Relaxed crystal structures

CuIrS3 (Cmc21), relaxed in r2SCAN:
{"group": "Cmc2_1", "cell": {"a": 3.643, "b": 15.617, "c": 5.677}, "sites": [["Ir", "4a", 0, 0.6801, 0], ["Cu", "4a", 0, 0.0517, 0.4893], ["S", "4a", 0, 0.7325, 0.3923], ["S", "4a", 0, 0.6205, 0.6232], ["S", "4a", 0, 0.0858, 0.1036]]}

CuIrS3 (P3m1), relaxed in r2SCAN:
{"group": "P3m1", "cell": {"a": 3.671, "c": 7.256}, "sites": [["Ir", "1a", 0, 0, 0], ["S", "1b", "1/3", "2/3", 0.1635], ["Cu", "1b", "1/3", "2/3", 0.4703], ["S", "1c", "2/3", "1/3", 0.5701], ["S", "1c", "2/3", "1/3", 0.8588]]}

CuIrS3 (Pmma), relaxed in r2SCAN:
{"group": "Pmma", "cell": {"a": 7.764, "b": 3.632, "c": 6.011}, "sites": [["Cu", "2e", 0.25, 0, 0.4501], ["Ir", "2b", 0, 0.5, 0], ["S", "2f", 0.25, 0.5, 0.2368], ["S", "4i", 0.1092, 0, 0.7919]]}

ZnOsS3 (Pmc21), relaxed in r2SCAN:
{"group": "Pmc2_1", "cell": {"a": 3.678, "b": 6.209, "c": 7.913}, "sites": [["Os", "2a", 0, 0.0287, 0], ["Zn", "2b", 0.5, 0.4161, 0.3487], ["S", "2a", 0, 0.2231, 0.2627], ["S", "2b", 0.5, 0.1738, 0.5971], ["S", "2b", 0.5, 0.2173, 0.8876]]}

CuIrS3 (Cmc21), relaxed in r2SCANh:
{"group": "Cmc2_1", "cell": {"a": 3.634, "b": 15.621, "c": 5.663}, "sites": [["Ir", "4a", 0, 0.6806, 0], ["Cu", "4a", 0, 0.0512, 0.4875], ["S", "4a", 0, 0.7319, 0.3938], ["S", "4a", 0, 0.6219, 0.6221], ["S", "4a", 0, 0.0868, 0.101]]}
